Relaxed structures from a DFT study of the ligand transfer Cl* + Hhfac → hfac* + HCl, which hands hfac to a top Hf atom (originally bonded to 4 O and 3 Cl) on chlorinated monoclinic HfO2(-111), with 9.2 Cl per nm²

They can include metastable forms and reference structures, such as a clean host or a free molecule. Learned potentials proposed many of the starting structures, and made any amorphous part.

A slab (C5Cl23F6HHf36O62), relaxed in r2SCAN+rVV10 with the first 42 atoms held:
133
Lattice="11.8704 0 0 -4.9449 11.0328 0 0 0 30" pbc="T T F"
Cl 4.511 2.11 6
Cl -1.092 5.788 6.001
Cl 5.171 9.465 6
Cl -0.351 2.509 6.469
Cl 5.913 6.187 6.468
Cl 0.31 9.863 6.469
Cl 7.944 3.608 6.684
Cl 2.34 7.286 6.684
Cl -3.265 10.963 6.684
Cl 7.888 0.628 6.99
Cl 2.283 4.305 6.99
Cl -3.322 7.982 6.99
O 10.39 0.469 8.192
Hf 9.594 2.335 8.177
O 4.785 4.146 8.191
Hf 3.989 6.012 8.177
O -0.821 7.824 8.192
Hf -1.616 9.69 8.177
Hf 3.752 2.41 8.281
Hf -1.853 6.087 8.281
Hf 4.413 9.765 8.281
O 4.139 0.48 8.472
O -1.466 4.158 8.473
O 4.799 7.835 8.473
Hf 6.124 0.074 8.667
Hf 0.519 3.752 8.666
Hf 6.784 7.429 8.666
O 1.78 2.051 8.759
O 8.045 5.729 8.76
O 2.44 9.406 8.759
Hf 0.452 0.42 8.874
Hf 6.717 4.098 8.874
Hf 1.112 7.775 8.874
O 5.896 2.092 9.122
O 0.29 5.77 9.121
O 6.556 9.447 9.121
O -0.585 2.196 9.509
O 5.681 5.873 9.509
O 0.076 9.551 9.509
O 8.383 2.891 9.671
O 2.777 6.569 9.671
O -2.828 10.246 9.671
O 3.771 2.915 10.392
O -1.846 6.617 10.363
O 4.418 10.268 10.393
O 6.632 0.186 10.749
O 1.017 3.86 10.736
O 7.274 7.558 10.753
O 0.229 0.293 10.98
O 6.486 3.957 10.994
O 0.893 7.655 10.984
Hf 5.457 2.025 11.281
Hf -0.176 5.712 11.262
Hf 6.103 9.391 11.28
O 4.201 0.414 11.443
O -1.418 4.083 11.437
O 4.857 7.762 11.463
Hf -0.28 2.311 11.618
Hf 0.396 9.67 11.642
Hf 8.526 3.47 11.658
Hf 5.978 6.003 11.662
Hf 2.924 7.168 11.679
Hf -2.674 10.849 11.654
O 9.669 1.683 11.817
O -1.532 9.061 11.837
O 4.063 5.358 11.859
Hf 8.432 0.043 11.995
Hf 2.811 3.735 11.955
Hf -2.782 7.434 11.951
O 8.016 5.51 12.246
O 1.757 1.829 12.279
O 2.422 9.17 12.323
O 7.242 1.887 12.527
O 1.62 5.584 12.463
O -3.957 9.296 12.498
O -1.138 6.503 12.843
O 4.507 2.826 12.907
O 5.164 10.193 12.886
O -0.109 2.907 13.636
O 0.545 10.294 13.65
O 8.848 3.567 13.736
O 6.083 6.511 13.734
O 3.248 7.233 13.758
O -2.335 11.011 13.754
O 2.397 3.697 14.105
O -3.225 7.377 14.104
O 3.042 10.997 14.177
Hf 1.548 1.704 14.408
Hf 7.831 5.361 14.355
O 0.798 7.447 14.362
O 0.223 0.078 14.482
O 6.484 3.732 14.503
Hf 2.079 5.727 14.496
Hf 2.216 9 14.46
Hf -3.464 9.405 14.544
Hf 7.752 1.998 14.569
O 9.734 1.591 14.772
O -1.492 9.009 14.791
Hf 4.521 3.386 14.94
Hf -1.126 7.066 14.94
O 4.018 5.298 15.033
Hf 5.179 10.69 14.988
Hf -1.363 3.432 15.125
O -2.123 5.3 15.078
O 4.171 8.924 15.133
Hf -0.701 10.846 15.131
O 3.422 1.712 15.273
Hf 4.916 7.062 15.381
Cl 5.987 1.503 16.249
Cl 0.372 5.066 16.188
Cl 6.721 8.85 16.25
Cl 0.313 2.129 16.61
Cl 7.048 5.851 16.574
Cl 2.508 7.114 16.616
Cl 0.893 9.608 16.613
Cl 8.673 3.153 16.842
Cl -2.613 10.576 16.808
O 4.503 3.91 17.064
Cl -1.655 7.331 17.285
Cl 4.439 10.967 17.283
O 4.919 6.984 17.537
C 4.41 4.049 18.31
F 3.253 1.988 18.362
C 4.851 6.501 18.688
C 4.085 2.749 19.078
C 4.604 5.185 19.093
F 5.221 2.054 19.271
F 6.049 8.355 19.515
C 4.998 7.577 19.781
F 3.898 8.341 19.794
H 4.528 5.036 20.159
F 3.529 2.966 20.272
F 5.16 7.059 21.004
